Relaxed structures from a DFT study of the aqueous equilibrium [Y(H2O)8]³⁺ + C2H4O7P2⁴⁻ ⇌ [Y(C2H5O7P2)(OH)(H2O)6]⁻ + H2O; ligand, in any protonation state: 1-hydroxyethane-1,1-diphosphonate

They can include metastable forms and fragments. Learned potentials proposed many of the starting structures.

A dissolved species (2 C, 18 H, 14 O, 2 P and 1 Y atoms, charge -1, singlet), relaxed in B3LYP-D4 in a continuum of water:
37
pbc="F F F"
Y 1.041 -0.941 -1.044
O -0.132 0.319 2.807
P -0.592 1.7 2.351
O -1.047 2.615 3.476
O 0.461 2.373 1.429
C -2.146 1.504 1.309
C -3.01 0.343 1.812
O -2.879 2.744 1.413
P -1.764 1.285 -0.475
O -0.974 -0.011 -0.604
O -2.982 1.4 -1.335
O -0.774 2.516 -0.814
H -3.222 0.468 2.885
H -3.968 0.32 1.27
H -2.504 -0.622 1.671
O 2.35 -3.029 -0.737
O 2.161 0.764 0.269
O 3.306 -0.705 -2.001
O 0.538 -1.762 -3.03
O 0.808 -1.554 1.289
O -0.534 -2.939 -0.974
O 1.116 1.146 -2.381
H -2.625 3.124 2.277
H -0.165 2.631 -0.005
H 2.993 -3 -0.01
H 1.762 -3.771 -0.52
H 2.736 0.398 0.957
H 1.525 1.382 0.752
H 3.918 -1.448 -1.883
H 3.797 0.084 -1.724
H 0.839 -1.382 -3.865
H 0.424 -0.816 1.87
H 0.259 -2.335 1.449
H -0.557 -2.907 -1.953
H -1.421 -2.672 -0.686
H 0.769 0.992 -3.273
H 0.493 1.784 -1.969

A dissolved species (2 C, 16 H, 13 O, 2 P and 1 Y atoms, charge -1, singlet), relaxed in B3LYP-D4 in a continuum of water:
34
pbc="F F F"
Y -0.875 -0.44 1.23
O 0.074 -1.371 -0.604
P 0.204 -0.972 -2.091
O 0.855 -2.05 -2.922
O -1.146 -0.465 -2.631
C 1.262 0.599 -2.159
C 2.556 0.396 -2.946
O 0.477 1.628 -2.801
P 1.632 1.235 -0.473
O 0.346 1.352 0.328
O 2.752 0.468 0.178
O 2.207 2.724 -0.73
H 3.132 1.334 -2.991
H 2.32 0.082 -3.974
H 3.185 -0.375 -2.483
O -2.553 -2.31 0.717
O 1.422 -1.067 1.905
O -2.967 0.412 2.212
O -0.33 1.096 3.08
O -1.186 -1.954 2.866
O -2.392 0.406 -0.506
H -0.409 1.231 -2.933
H 1.564 3.323 -1.146
H -2.176 -2.619 1.583
H -2.208 -2.915 0.043
H 1.629 -0.827 2.82
H 2.052 -0.544 1.337
H -3.774 0.124 1.757
H -3.105 0.19 3.146
H 0.514 1.549 2.929
H -0.249 0.682 3.954
H -0.414 -2.411 3.226
H -1.991 0.116 -1.385
H -2.408 1.374 -0.537

A dissolved species (2 C, 14 H, 12 O, 2 P and 1 Y atoms, charge -1, singlet), relaxed in B3LYP-D4 in a continuum of water:
31
pbc="F F F"
Y -0.583 1.202 0.237
O -0.324 -1.786 -2.91
P 0.048 -1.072 -1.642
O 0.371 0.437 -1.781
O -0.995 -1.134 -0.494
C 1.627 -1.773 -0.926
C 1.813 -3.257 -1.218
O 2.739 -1.061 -1.505
P 1.623 -1.432 0.894
O 1.266 0.045 1.053
O 2.872 -1.893 1.573
O 0.388 -2.313 1.446
H 1.865 -3.42 -2.304
H 0.975 -3.845 -0.82
H 2.744 -3.628 -0.762
O -2.127 3.06 1.11
O -1.848 0.203 2.056
O -2.715 1.111 -0.963
O -0.178 3.184 -0.663
O 0.433 2.343 2.181
H 2.457 -0.137 -1.625
H -0.399 -2.067 0.89
H -3.05 2.971 0.829
H -1.683 3.577 0.398
H -2.009 0.757 2.836
H -1.471 -0.624 2.4
H -2.795 0.286 -1.469
H -2.903 1.825 -1.592
H -0.059 3.25 -1.62
H 1.29 1.902 2.3
H 0.63 3.289 2.09

A dissolved species (2 C, 12 H, 11 O, 2 P and 1 Y atoms, charge -1, singlet), relaxed in B3LYP-D4 in a continuum of water:
28
pbc="F F F"
Y 0.701 -1.086 -0.838
O 1.427 0.77 0.416
P 0.385 1.788 -0.097
O -0.201 1.102 -1.367
O 0.864 3.2 -0.278
C -1.003 1.762 1.156
C -0.462 1.737 2.588
O -1.792 2.944 0.936
P -2.04 0.264 0.823
O -1.084 -0.912 0.65
O -3.138 0.11 1.826
O -2.712 0.583 -0.609
H 0.238 2.572 2.747
H 0.061 0.796 2.804
H -1.295 1.841 3.302
O 1.224 -2.382 1.14
O -0.648 -1.935 -2.296
O 2.275 -2.825 -1.483
O 2.231 -0.159 -2.497
H -2.517 2.955 1.581
H -1.966 0.799 -1.227
H 1.592 -3.28 1.127
H 0.467 -2.407 1.748
H -1.545 -1.605 -2.437
H 2.097 -3.726 -1.17
H 2.479 -2.916 -2.427
H 2.464 -0.68 -3.282
H 1.898 0.689 -2.834

A dissolved species with 12 outer waters (2 C, 38 H, 24 O, 2 P and 1 Y atoms, charge -1, singlet), relaxed in B3LYP-D4 in a continuum of water:
67
pbc="F F F"
Y -0.234 0.939 0.252
O -0.601 -2.501 -2.422
P 0.099 -1.59 -1.433
O 0.325 -0.141 -1.899
O -0.633 -1.465 -0.076
C 1.799 -2.219 -1.028
C 1.907 -3.736 -1.107
O 2.736 -1.65 -1.957
P 2.203 -1.579 0.664
O 1.804 -0.112 0.687
O 3.603 -1.907 1.079
O 1.201 -2.398 1.64
H 1.721 -4.067 -2.14
H 1.171 -4.218 -0.451
H 2.913 -4.067 -0.806
O -1.565 2.941 0.895
O -1.692 0.231 2.061
O -2.393 0.853 -0.852
O 0.758 2.636 -0.838
O 0.815 2.024 2.221
H 2.455 -0.738 -2.147
H 0.282 -2.238 1.311
H -2.503 2.721 0.994
H -1.528 3.624 0.186
H -1.338 0.259 2.979
H -2.168 -0.614 1.944
H -2.618 0.068 -1.403
H -2.56 1.616 -1.46
H 1.398 2.41 -1.527
H 1.768 1.792 2.388
H 0.854 2.987 2.015
O 3.963 -0.862 3.63
H 3.082 -1.098 4.006
H 3.947 -1.281 2.738
O -2.961 -2.167 0.923
H -2.125 -1.92 0.443
H -3.67 -1.719 0.438
O -0.119 -1.83 -5.081
H -0.412 -0.903 -5.002
H -0.247 -2.165 -4.165
O -1.202 0.711 -4.016
H -0.602 0.478 -3.264
H -1.983 0.153 -3.836
O -2.272 -4.339 -1.08
H -1.663 -3.74 -1.566
H -2.62 -3.777 -0.364
O 1.365 -1.557 4.37
H 1.219 -1.897 3.464
H 0.807 -0.749 4.421
O -0.264 0.713 4.333
H -0.58 1.214 5.1
H 0.143 1.369 3.716
O -2.689 2.779 -2.791
H -2.105 3.476 -2.414
H -2.101 2.208 -3.334
O 1.391 4.432 1.035
H 0.726 5.13 0.942
H 1.226 3.818 0.262
O -2.986 -1.138 -2.707
H -2.234 -1.775 -2.659
H -3.792 -1.674 -2.687
O -1.04 4.422 -1.369
H -0.252 3.79 -1.278
H -0.679 5.315 -1.463
O 3.435 1.675 2.806
H 3.664 0.769 3.146
H 3.649 2.279 3.532

A dissolved species with 12 outer waters (2 C, 40 H, 25 O, 2 P and 1 Y atoms, charge -1, singlet), relaxed in B3LYP-D4 in a continuum of water:
70
pbc="F F F"
Y -0.649 0.005 1.184
O 0.39 -0.763 -0.76
P 0.516 -0.192 -2.182
O 0.996 -1.245 -3.172
O -0.77 0.514 -2.632
C 1.764 1.201 -2.106
C 3.12 0.81 -2.687
O 1.234 2.312 -2.856
P 1.95 1.8 -0.369
O 0.587 1.865 0.298
O 3.001 1.047 0.406
O 2.513 3.298 -0.553
H 3.829 1.648 -2.609
H 3.005 0.543 -3.747
H 3.54 -0.053 -2.153
O -2.082 -1.791 0.437
O 1.533 -0.823 1.805
O -2.894 0.561 2.237
O -0.051 1.562 3.006
O -1.107 -1.178 3.101
O -2.108 1.145 -0.459
H 0.275 2.15 -2.951
H 1.985 3.824 -1.18
H -2.959 -1.538 0.091
H -1.764 -2.584 -0.072
H 1.802 -0.739 2.752
H 2.198 -0.295 1.303
H -3.61 0.231 1.659
H -2.663 -0.175 2.851
H 0.891 1.848 2.95
H -0.136 1.138 3.893
H -1.211 -2.135 3.024
H -1.656 0.985 -1.337
H -2.036 2.117 -0.302
O -1.096 -3.983 -0.797
H -0.174 -3.855 -0.483
H -1.061 -3.746 -1.757
O -1.412 3.743 0.156
H -1.745 3.712 1.083
H -0.566 3.241 0.198
O 2.423 -0.363 4.39
H 2.636 0.543 4.082
H 1.558 -0.269 4.848
O 2.686 2.041 2.985
H 3.106 2.906 3.103
H 2.938 1.735 2.081
O 1.468 -3.136 -0.084
H 1.757 -2.995 0.831
H 1.114 -2.245 -0.347
O -0.197 -0.08 5.189
H -0.623 -0.639 4.435
H -0.812 -0.069 5.935
O -4.344 -0.28 -0.109
H -3.673 0.384 -0.405
H -5.163 -0.085 -0.586
O -1.036 -3.135 -3.42
H -1.798 -2.516 -3.347
H -0.258 -2.53 -3.383
O -2.231 3.266 2.799
H -1.353 2.862 2.977
H -2.764 2.464 2.628
O -2.935 -1.094 -3.072
H -3.391 -1.116 -2.215
H -2.171 -0.481 -2.927
O 2.962 -3.034 -2.48
H 2.634 -3.22 -1.577
H 2.308 -2.368 -2.799
O 0.85 -0.714 -5.83
H 0.03 -1.141 -6.116
H 0.897 -0.897 -4.858

A dissolved species with 12 outer waters (2 C, 42 H, 26 O, 2 P and 1 Y atoms, charge -1, singlet), relaxed in B3LYP-D4 in a continuum of water:
73
pbc="F F F"
Y 1.282 -0.846 -1.399
O -0.102 0.777 2.262
P -0.655 2.104 1.733
O -1.273 2.96 2.836
O 0.403 2.844 0.893
C -2.114 1.774 0.599
C -2.952 0.583 1.072
O -2.907 2.978 0.591
P -1.505 1.483 -1.106
O -0.571 0.305 -0.981
O -2.597 1.289 -2.129
O -0.7 2.813 -1.479
H -3.258 0.729 2.118
H -3.856 0.494 0.453
H -2.386 -0.355 1.005
O 2.353 -2.942 -0.839
O 2.244 1.096 -0.282
O 3.628 -0.722 -2.069
O 0.916 -1.679 -3.479
O 1.102 -1.213 0.985
O -0.635 -2.49 -1.217
O 1.448 1.106 -2.988
H -2.848 3.354 1.49
H -0.131 3.043 -0.683
H 1.982 -3.403 -0.073
H 2.516 -3.645 -1.524
H 2.908 0.859 0.413
H 1.596 1.699 0.155
H 4.011 -1.515 -2.475
H 3.827 0.006 -2.679
H 1.617 -1.507 -4.123
H 0.676 -0.425 1.42
H 0.54 -1.972 1.248
H -0.484 -3.226 -1.851
H -1.485 -2.075 -1.517
H 0.69 0.991 -3.605
H 1.237 1.915 -2.495
O 2.676 -4.822 -2.748
H 2.755 -5.716 -2.381
H 1.737 -4.746 -3.058
O -1.283 -1.261 3.583
H -0.872 -0.493 3.115
H -1.272 -1.966 2.909
O -3.026 -1.46 -2.093
H -3.164 -1.76 -3.004
H -2.946 -0.479 -2.157
O 2.23 1.004 3.607
H 1.334 0.892 3.189
H 2.155 0.673 4.513
O -2.393 1.361 4.805
H -1.994 1.936 4.107
H -2.238 0.457 4.484
O -4.899 2.691 -1.417
H -4.468 2.947 -0.579
H -4.184 2.162 -1.834
O 4.037 0.381 1.664
H 4.159 -0.578 1.596
H 3.442 0.509 2.443
O 0.449 4.705 4.086
H -0.219 4.105 3.675
H 1.272 4.45 3.619
O 0.149 -4.107 -3.349
H 0.452 -3.143 -3.531
H -0.43 -4.365 -4.081
O -0.812 0.201 -4.401
H -0.316 -0.591 -4.054
H -1.466 0.428 -3.714
O -0.845 -3.176 1.415
H -0.883 -3.056 0.433
H -0.613 -4.105 1.558
O 2.541 3.589 2.482
H 2.599 2.76 2.999
H 1.821 3.385 1.838

A dissolved species with 12 outer waters (2 C, 42 H, 26 O, 2 P and 1 Y atoms, charge -1, singlet), relaxed in B3LYP-D4 in a continuum of water:
73
pbc="F F F"
Y -0.559 0.321 1.339
O 0.765 -0.838 -0.188
P 0.98 -0.732 -1.708
O 1.84 -1.857 -2.246
O -0.38 -0.59 -2.427
C 1.816 0.912 -2.076
C 3.143 0.734 -2.813
O 0.924 1.68 -2.914
P 2.06 1.85 -0.505
O 0.74 1.948 0.232
O 3.208 1.26 0.278
O 2.494 3.322 -0.957
H 3.587 1.717 -3.033
H 2.973 0.207 -3.762
H 3.856 0.154 -2.215
O -1.985 -1.771 0.592
O 1.8 0.294 2.351
O -2.878 0.376 2.304
O -0.366 1.038 3.795
O -0.512 -1.509 2.721
O -1.868 0.793 -0.69
H 0.108 1.15 -3.01
H 1.737 3.835 -1.366
H -1.475 -2.174 1.328
H -1.78 -2.282 -0.224
H 1.763 0.969 3.046
H 2.439 0.637 1.672
H -3.556 0.317 1.588
H -3.001 -0.422 2.879
H -1.138 1.524 4.14
H -0.475 0.113 4.085
H 0.322 -1.942 2.943
H -1.423 0.292 -1.428
H -1.859 1.744 -0.944
O -1.328 2.754 1.647
H -0.492 3.235 1.756
H -1.858 2.929 2.458
O 0.382 4.326 -2.265
H -0.433 4.192 -1.728
H 0.479 3.464 -2.725
O 2.108 -2.966 0.904
H 2.232 -2.802 1.862
H 1.567 -2.207 0.578
O -1.916 3.561 -0.894
H -2.774 3.988 -1.038
H -1.828 3.447 0.082
O 4.367 -1.287 0.204
H 3.643 -1.916 0.397
H 3.929 -0.408 0.181
O -4.448 0.293 0.059
H -3.579 0.466 -0.377
H -4.973 1.092 -0.096
O 2.725 -2.04 3.483
H 2.43 -1.155 3.159
H 2.242 -2.183 4.31
O 1.703 -2.388 -4.941
H 0.841 -1.966 -5.142
H 1.809 -2.209 -3.976
O -0.779 -1.012 -5.068
H -0.659 -0.854 -4.096
H -1.533 -1.616 -5.132
O 0.981 -4.283 -1.398
H 1.344 -3.444 -1.785
H 1.236 -4.192 -0.461
O -2.793 2.506 3.936
H -3.567 2.919 4.348
H -3.115 1.727 3.421
O -1.535 -3.076 -1.817
H -1.202 -2.224 -2.178
H -0.716 -3.599 -1.659
O -2.757 -1.77 3.978
H -3.204 -2.571 3.667
H -1.833 -1.798 3.561
